Relaxed structures: amorphous Si50K30Zn20 oxide

A learned potential made each cell by melting and quenching, and DFT then relaxed it at 0 K.

A cell of the glass, with its volume free (K12O56Si21Zn8), relaxed in r2SCAN+rVV10:
97
Lattice="11.7021 0 0 0 11.7021 0 0 0 11.7021" pbc="T T T"
O 9.495 0.811 0.049
O 3.717 8.148 0.034
O 0.997 9.405 0.205
Si 2.912 2.643 0.291
K 6.131 4.126 0.259
Si 4.387 6.704 0.306
Si 5.226 0.924 0.412
O 8.758 6.944 0.37
O 4.604 11.073 0.52
O 1.744 1.566 0.563
Zn 0.08 2.469 0.763
O 5.749 6.572 1.141
O 6.868 9.714 1.099
O 0.682 6.537 1.242
O 3.25 5.921 1.292
Zn 7.223 7.72 1.305
Si 9.654 0.886 1.738
O 3.563 3.135 1.711
K 9.548 4.659 1.695
O 5.692 1.58 1.785
K 2.207 11.062 1.913
K 10.424 8.71 1.985
O 10.446 2.239 2.057
Si 1.875 5.941 2.133
O 8.137 0.952 2.349
O 10.337 11.333 2.509
O 7.297 3.53 2.586
O 1.464 4.377 2.555
Si 6.958 2.005 2.779
Zn 6.444 10.117 2.952
Si 2.771 3.507 3.058
O 6.924 8.047 3.242
O 2.113 6.666 3.6
K 6.086 5.61 3.69
O 5.014 11.028 3.797
O 2.373 2.195 3.893
O 8.214 10.083 3.907
O 3.652 4.519 3.974
O 6.531 1.508 4.278
Zn 9.516 11.406 4.304
Si 7.959 8.546 4.41
O 9.242 7.623 4.6
Si 3.049 5.864 4.755
Si 5.508 0.404 4.912
K 11.373 6.313 5.023
K 3.468 9.221 5.247
O 4.197 6.729 5.349
Si 2.711 1.672 5.412
O 1.865 0.287 5.54
O 4.279 1.307 5.512
O 1.907 5.283 5.77
O 7.077 8.691 5.813
O 9.535 0.179 6.12
O 6.233 11.277 6.111
O 2.192 2.767 6.491
O 1.165 9.83 6.762
Si 6.337 9.796 6.806
Si 1.951 4.296 7.093
Si 1.514 11.439 7.054
K 8.965 7.515 7.246
O 11.585 7.537 7.364
O 4.985 9.216 7.359
O 0.084 0.436 7.503
Si 10.253 11.569 7.496
O 0.515 4.431 7.846
K 4.98 6.664 7.825
Si 0.13 9.058 7.764
O 10.423 9.93 7.78
O 3.198 4.684 8.016
O 7.473 9.938 8.016
O 2.611 0.026 8.119
Zn 0.101 6.167 8.748
O 9.605 0.59 8.89
K 9.952 3.477 9.052
K 1.401 1.915 9.336
O 0.78 9.162 9.269
Si 7.561 9.501 9.548
K 3.544 9.821 9.476
O 9.99 6.164 9.663
O 8.116 7.985 9.701
Zn 3.028 5.179 9.827
O 1.432 6.376 10.176
O 6.098 9.622 10.283
O 8.54 10.455 10.404
Si 9.651 11.621 10.408
O 11.152 11.027 10.528
O 4.596 5.858 10.632
Si 9.352 7.304 10.611
Si 0.006 9.515 10.67
O 10.467 8.488 10.858
O 2.36 3.807 11.056
O 6.529 0.365 11.286
O 4.24 1.916 11.303
O 11.058 3.737 11.307
Zn 0.568 5.093 11.311
Zn 1.851 7.716 11.557
Si 6.079 10.488 11.653

A cell of the glass, with its volume free (K14O60Si22Zn9), relaxed in r2SCAN+rVV10:
105
Lattice="11.7158 0 0 0 11.7158 0 0 0 11.7158" pbc="T T T"
O 3.148 5.224 0.158
O 0.488 9.988 0.226
O 3.467 2.737 0.311
O 7.834 4.525 0.267
O 4.878 10.191 0.282
O 9.919 7.305 0.415
Si 5.078 2.624 0.545
Zn 9.595 5.378 0.491
O 1.444 7.156 0.493
O 0.962 3.593 0.582
O 7.959 11.594 0.636
O 10.377 2.373 0.731
Zn 8.569 1.719 0.941
Si 2.503 3.929 0.928
Si 8.555 10.099 0.959
K 6.652 6.809 1.099
O 5.302 1.197 1.26
Zn 6.162 10.978 1.533
Si 11.347 3.349 1.603
O 5.643 3.802 1.559
O 10.003 10.308 1.717
Si 11.665 10.328 1.691
O 10.637 4.761 1.914
O 7.478 9.387 1.904
K 3.201 8.964 2.158
O 0.555 11.699 2.231
O 2.683 4.059 2.519
O 7.768 2.309 2.603
K 0.705 6.291 2.831
O 0.394 9.115 2.762
Si 6.679 3.432 2.881
O 0.082 2.754 3.004
Zn 4.375 4.706 2.966
O 4.663 6.569 2.969
Zn 4.804 1.266 3.269
O 7.204 4.92 3.308
O 5.602 11.171 3.397
Zn 1.178 1.298 3.473
K 9.915 0.683 3.835
O 5.411 3.025 3.879
K 9.054 8.9 4.04
O 3.068 0.905 4.165
Si 0.697 9.494 4.345
O 2.235 10.124 4.323
O 5.322 8.686 4.365
Si 4.838 7.128 4.472
Si 5.657 10.238 4.723
Si 7.366 5.405 4.898
K 10.515 4.219 4.951
O 8.541 6.521 4.959
O 11.273 10.332 5.016
O 0.904 8.046 5.076
Si 2.985 11.307 5.145
O 0.36 1.478 5.242
O 3.38 7.05 5.183
O 5.919 6.204 5.275
O 1.132 5.502 5.472
O 7.075 10.365 5.5
K 2.654 3.455 5.66
O 4.445 10.828 5.654
O 7.566 4.151 5.835
Si 1.844 6.881 5.751
O 2.127 11.588 6.494
Si 0.834 0.85 6.601
Zn 8.815 7.117 6.753
O 8.76 8.963 6.986
Si 7.52 10 7.086
O 1.97 7.299 7.345
K 8.146 2.169 7.365
K 11.526 9.229 7.495
O 11.385 0.284 7.64
K 5.683 4.71 7.594
O 6.167 9.149 7.585
O 1.235 2.088 7.676
O 3.159 4.956 7.825
O 9.468 5.748 7.826
O 7.757 11.293 7.964
K 0.353 4.927 8.242
O 4.539 7.185 8.198
O 10.414 2.773 8.345
Si 3.051 6.453 8.274
Si 11.583 1.711 8.56
Si 5.244 8.54 8.719
O 7.634 4.423 9.35
Si 8.955 5.468 9.314
O 4.087 9.501 9.468
K 9.824 11.149 9.718
O 2.418 6.679 9.77
O 10.68 8.362 9.84
O 8.416 6.894 9.971
K 6.38 0.137 10.095
O 11.704 1.399 10.111
O 6.013 8.341 10.188
O 10.108 4.841 10.288
Zn 10.288 2.833 10.486
O 8.327 2.211 10.659
Si 9.393 7.965 10.737
Si 7.437 3.571 10.765
O 5.88 2.942 10.861
Si 4.699 9.021 10.958
O 8.644 9.362 11.198
Si 2.7 6.689 11.361
Zn 0.124 8.184 11.39
K 1.868 0.538 11.558
O 3.93 7.751 11.639

A cell of the glass, with its volume free (K12O57Si21Zn9), relaxed in r2SCAN+rVV10:
99
Lattice="11.4906 0 0 0 11.4906 0 0 0 11.4906" pbc="T T T"
O 10.754 10.104 0.228
Zn 0.085 2.393 0.529
Si 11.417 7.013 0.47
O 9.899 7.639 0.481
Si 5.571 7.539 0.662
O 1.027 8.2 0.74
Si 0.8 9.824 0.665
Zn 5.122 2.295 0.803
O 6.583 0.935 0.888
O 8.349 9.796 0.971
Zn 6.53 10.19 1.054
K 8.574 5.231 1.32
O 4.05 7.539 1.295
K 3.216 11.467 1.672
O 0.998 1.466 1.847
O 0.044 5.975 1.753
O 6.577 7.223 1.943
O 0.854 10.275 2.267
O 5.384 10.351 2.518
K 9.729 11.27 2.63
O 4.781 2.14 2.716
Zn 6.082 0.579 2.847
Si 3.491 7.538 2.817
O 2.398 6.361 2.974
Si 1.033 2.294 3.208
O 11.177 3.173 3.232
Si 0.77 6.383 3.178
O 2.399 3.194 3.341
O 2.788 8.915 3.334
O 0.326 7.95 3.43
Si 6.323 7.016 3.548
Si 1.197 9.294 3.507
O 9.226 4.802 3.824
O 4.739 7.318 3.839
Si 3.872 2.754 3.882
O 6.599 5.453 3.888
O 8.899 2.137 3.963
Si 9.921 3.426 4.254
O 1.051 1.323 4.535
O 0.397 5.663 4.543
O 7.177 7.979 4.492
O 6.791 0.646 4.583
O 4.575 4.019 4.586
O 9.355 9.506 4.655
O 1.009 10 4.914
O 3.617 1.586 5.032
Zn 10.083 6.024 5.013
Si 7.764 1.782 5.109
Si 6.041 4.486 5.066
K 5.286 9.959 5.054
O 6.993 3.217 5.414
Si 8.402 8.494 5.499
Si 2.149 1.436 5.731
O 10.276 3.407 5.832
Zn 9.146 10.875 5.979
O 9.138 7.168 6.122
O 8.522 1.194 6.438
O 5.953 5.359 6.439
K 2.118 6.903 6.375
Si 0.836 10.463 6.468
O 2.094 0.093 6.646
O 1.793 2.734 6.615
O 7.791 9.428 6.702
O 10.965 11.366 6.655
Zn 10.483 1.862 6.925
O 3.684 4.468 7.246
O 1.004 9.288 7.514
K 8.214 4.337 7.577
Si 4.877 5.487 7.693
Si 2.308 3.771 7.76
O 4.408 6.959 7.993
O 1.255 4.904 8.134
K 10.59 7.567 8.371
K 7.778 11.231 8.738
O 10.705 1.902 8.83
K 6.858 7.919 8.908
O 2.729 2.796 9.014
O 5.735 4.826 8.97
K 3.106 0.129 9.307
K 11.248 10.933 9.349
O 8.118 2.231 9.482
O 9.841 4.305 9.633
Zn 0.222 4.706 9.748
Si 9.66 2.7 9.778
O 9.084 9.174 9.885
K 2.795 7.51 10.143
O 0.312 6.439 10.534
Si 2.802 3.202 10.611
Si 5.381 4.777 10.574
O 3.758 4.552 10.724
O 1.279 3.551 11.047
O 5.717 6.261 11.146
O 1.827 10.491 11.169
O 3.51 1.964 11.339
Zn 7.633 2.005 11.292
O 5.831 8.83 11.267
O 9.811 2.284 11.396
O 6.224 3.683 11.412
Si 9.394 9.161 11.451

A cell of the glass, with its volume free (K14O59Si22Zn8), relaxed in r2SCAN+rVV10:
103
Lattice="12.0696 0 0 0 12.0696 0 0 0 12.0696" pbc="T T T"
Si 8.729 0.063 0.302
O 10.285 0.619 0.253
O 7.85 6.857 0.496
O 7.738 1.333 0.603
Zn 8.553 5.017 0.783
O 10.17 8.253 0.778
O 0.724 1.16 0.982
O 11.891 10.657 1.07
Si 11.55 0.123 1.208
Si 11.658 5.103 1.274
K 6.472 9.155 1.301
O 8.604 10.924 1.344
O 0.146 3.587 1.455
O 7.254 3.794 1.466
O 2.762 2.947 1.708
O 10.159 5.39 1.843
Zn 10.201 9.933 1.837
Si 7.681 2.327 1.92
Si 1.283 2.463 1.854
K 2.968 5.59 1.908
O 0.505 6.273 1.894
Zn 11.016 7.328 2.392
O 9.196 2.292 2.579
O 10.932 0.25 2.742
O 6.67 1.686 3.039
O 5.121 7.767 3.019
K 6.673 5.673 3.285
O 1.045 1.984 3.443
O 10.63 8.908 3.422
Si 9.832 1.141 3.53
O 2.516 7.7 3.711
O 8.621 0.195 4.05
O 11.846 4.131 4.207
Si 4.057 7.589 4.176
K 3.929 2.365 4.353
Si 7.181 0.943 4.452
Si 0.081 2.577 4.581
O 10.751 1.754 4.732
O 11.365 6.733 4.799
Zn 1.035 7.567 4.785
O 4.243 6.036 4.866
Zn 9.709 8.12 4.864
K 6.904 9.605 5.011
O 6.046 0.033 5.05
O 8.139 7.011 5.057
K 11.668 10.733 5.13
Si 11.21 5.197 5.248
O 7.769 2.202 5.33
O 9.645 4.848 5.439
O 4.338 8.627 5.45
O 0.843 2.515 6.014
O 7.14 4.678 5.982
Si 8.385 5.756 6.026
O 9.323 9.43 6.225
K 3.591 11.337 6.163
Si 7.236 3.128 6.542
Si 3.914 5.804 6.464
O 0.865 8.55 6.455
O 12.042 4.944 6.645
O 2.427 6.466 6.71
O 5.778 2.568 6.842
O 3.906 4.272 6.87
O 8.786 11.999 6.94
O 3.445 1.593 7.143
Si 4.618 8.457 7.077
Si 0.262 3.402 7.269
O 4.922 6.825 7.299
Si 9.367 10.565 7.344
Si 1.857 7.828 7.5
O 5.745 9.439 7.542
Si 4.338 2.818 7.647
O 10.848 2.885 7.603
O 8.769 6.072 7.556
Zn 9.623 1.415 7.783
O 3.174 8.759 7.811
O 10.95 10.658 7.823
O 8.192 2.983 7.859
K 6.316 12.047 7.852
Zn 9.597 4.364 8.097
K 10.715 7.849 8.145
O 1.219 3.626 8.537
O 8.501 10.038 8.692
Zn 0.848 5.458 8.852
O 1.171 7.294 8.872
K 7.129 7.578 8.896
O 4.6 2.953 9.203
O 10.972 5.199 9.222
O 10.531 0.673 9.326
Si 11.355 11.361 9.306
K 2.443 1.342 9.635
O 0.808 11.324 9.673
Si 8.894 10.258 10.259
O 10.51 10.27 10.334
K 6.811 3.063 10.529
O 9.746 6.969 10.631
Si 10.345 5.444 10.68
K 11.437 2.523 10.805
O 8.24 11.62 10.874
O 9.188 4.393 11.057
O 8.253 9.001 11.089
K 0.599 9.043 11.292
O 11.628 5.301 11.688
Si 9.001 7.744 11.881

A cell of the glass, with its volume free (K12O57Si21Zn9), relaxed in r2SCAN+rVV10:
99
Lattice="11.5694 0 0 0 11.5694 0 0 0 11.5694" pbc="T T T"
O 5.861 7.15 0.026
O 1.826 0.275 0.216
O 8.533 1.224 0.46
O 8.005 8.521 0.634
Si 6.371 8.564 0.708
K 10.134 4.28 0.775
O 0.773 6.853 0.765
Si 10.04 0.833 0.864
Si 8.97 7.205 0.861
Si 7.25 2.08 1.055
K 3.264 6.873 1.239
Zn 6.78 5.007 1.634
O 3.046 9.594 1.681
O 4.938 4.852 1.807
O 8.22 6.127 1.776
O 10.144 7.836 1.838
O 6.316 1.061 1.928
O 10.811 1.836 1.934
O 7.751 3.324 1.905
O 10.011 11.162 1.964
Si 11.564 7.063 2.159
O 5.907 8.662 2.264
Zn 4.746 10.146 2.362
O 11.351 5.699 2.966
Zn 1.83 10.176 3.008
Si 10.825 0.578 3.066
O 0.81 8.163 3.084
Si 5.454 1.281 3.303
O 4.664 2.696 3.287
Si 4.512 4.348 3.286
O 4.386 0.087 3.408
K 8.477 9.234 3.413
O 0.648 0.012 3.504
O 3.027 4.818 3.629
K 2.272 1.954 3.93
K 9.236 4.354 4.234
Zn 1.197 5.22 4.238
O 9.806 1.014 4.257
O 5.619 4.936 4.355
O 6.503 1.241 4.541
K 4.102 7.524 4.593
Si 0.94 8.275 4.744
O 0.434 3.599 4.883
O 2.076 9.412 4.863
O 10.979 8.81 5.19
O 1.344 6.853 5.354
O 6.979 10.553 5.837
Si 9.77 1.016 5.886
Si 6.805 0.608 5.985
Si 6.01 4.801 5.961
Si 0.508 2.923 6.332
O 7.538 4.962 6.262
O 8.257 1.171 6.438
O 10.389 11.179 6.352
O 1.603 1.722 6.48
O 10.545 2.253 6.527
O 5.249 3.435 6.47
Si 10.46 9.58 6.515
O 6.565 8.108 6.621
O 5.052 5.987 6.671
O 8.948 9.081 6.873
Si 7.359 9.469 7.016
K 2.758 10.892 7.018
O 5.666 0.955 7.084
Si 5.415 7.336 7.496
O 0.745 3.881 7.62
O 4.095 8.223 7.635
Si 5.28 2.435 7.748
K 2.181 5.995 7.671
O 11.536 9.273 7.656
Zn 2.072 2.45 8.273
K 8.687 6.059 8.483
O 6.983 10.016 8.469
O 3.936 2.369 8.597
O 6.521 2.845 8.715
O 6.115 6.985 8.949
K 10.22 2.707 9.062
Si 0.287 9.502 9.243
Zn 3.206 8.275 9.405
O 0.885 11.022 9.376
O 1.304 8.278 9.607
Zn 5.482 10.045 9.572
O 3.647 10.125 9.788
O 1.157 2.056 9.919
Si 6.863 3.555 10.138
O 3.764 6.537 10.113
O 10.598 9.261 10.187
O 8.368 3.979 10.262
Si 5.344 6.345 10.266
O 5.786 4.792 10.393
K 8.481 10.496 10.509
Si 0.87 0.619 10.552
Zn 11.34 7.603 10.927
O 10.823 0.653 11.046
O 9.625 6.652 11.074
O 6.372 2.468 11.301
K 3.619 2.794 11.284
O 5.896 9.871 11.469
Zn 3.021 10.381 11.537

A cell of the glass, with its volume free (K12O56Si21Zn8), relaxed in r2SCAN+rVV10:
97
Lattice="11.3255 0 0 0 11.3255 0 0 0 11.3255" pbc="T T T"
Zn 1.96 1.968 0.217
Si 8.834 2.863 0.305
Zn 8.309 9.502 0.301
K 5.562 3.397 0.604
Zn 0.272 8.786 0.64
O 5.155 10.269 0.577
O 3.518 0.947 0.923
O 10.074 3.77 0.929
O 0.202 6.971 1.214
O 8.287 7.892 1.253
O 4.314 5.539 1.41
O 7.465 10.947 1.477
O 7.989 2.242 1.646
O 0.998 2.615 1.747
Si 6 10.332 1.94
O 9.806 0.318 2.217
Si 11.11 3.541 2.179
K 2.982 9.44 2.233
O 0.48 9.938 2.173
Si 8.282 0.813 2.338
Si 7.385 7.697 2.548
O 6.601 6.308 2.608
O 6.225 8.878 2.592
Si 0.492 6.558 2.727
O 0.373 4.93 2.828
Si 5.104 5.638 2.757
Si 11.027 10.956 3.056
O 5.317 11.255 3.076
O 1.981 6.943 3.235
K 3.071 1.685 3.3
O 5.521 4.125 3.336
O 10.131 3.039 3.42
O 7.687 0.618 3.833
O 0.574 0.843 3.82
O 10.839 7.254 3.851
O 4.388 6.413 4.006
O 8.233 7.874 3.954
O 9.062 5.41 4.144
Si 6.146 0.447 4.443
Si 9.278 3.862 4.534
Si 3.016 7.195 4.484
O 5.524 1.936 4.65
Si 6.174 3.429 4.646
Si 9.427 6.925 4.567
O 10.496 10.418 4.558
O 7.783 3.263 4.654
O 3.248 8.727 4.761
Si 11.299 0.371 5.297
K 1.452 4.048 5.444
K 5.781 8.183 5.447
O 6.036 10.842 5.689
O 2.495 6.371 5.813
O 10.163 3.814 5.911
O 10.134 1.262 6.017
O 5.717 4.194 5.972
O 9.562 7.134 6.157
K 8.465 10.176 6.169
O 1.149 0.046 6.287
K 0.688 8.501 6.73
K 3.503 10.308 6.931
Si 10.141 2.595 7.04
O 7.364 8.018 7.337
O 3.644 3.083 7.416
Si 4.903 4.136 7.38
Si 2.914 6.387 7.46
O 4.399 5.662 7.596
Si 8.69 7.21 7.614
O 0.259 2.448 7.831
O 8.832 2.704 7.906
O 3.096 7.854 8.004
Zn 0.425 0.385 8.084
O 1.776 5.43 8.114
O 8.603 5.819 8.392
Zn 1.812 3.568 8.518
O 9.769 8.199 8.489
O 5.878 3.66 8.596
O 9.936 10.935 8.565
O 1.333 10.134 8.665
Zn 7.833 4.113 8.803
K 7.439 0.846 8.891
K 5.547 8.143 9.196
Zn 4.326 2.456 9.3
Si 9.452 9.576 9.303
O 7.887 9.662 9.767
O 3.531 10.794 9.943
O 2.686 3.037 10.127
Si 1.961 10.294 10.117
O 5.38 1.219 10.342
Zn 10.613 0.321 10.701
O 1.149 0.294 10.768
O 7.92 3.845 10.775
O 10.193 9.609 10.827
O 9.288 1.545 10.852
K 9.496 6.133 10.928
K 2.486 6.212 10.931
Si 4.387 0.219 11.116
O 1.963 9.017 11.089
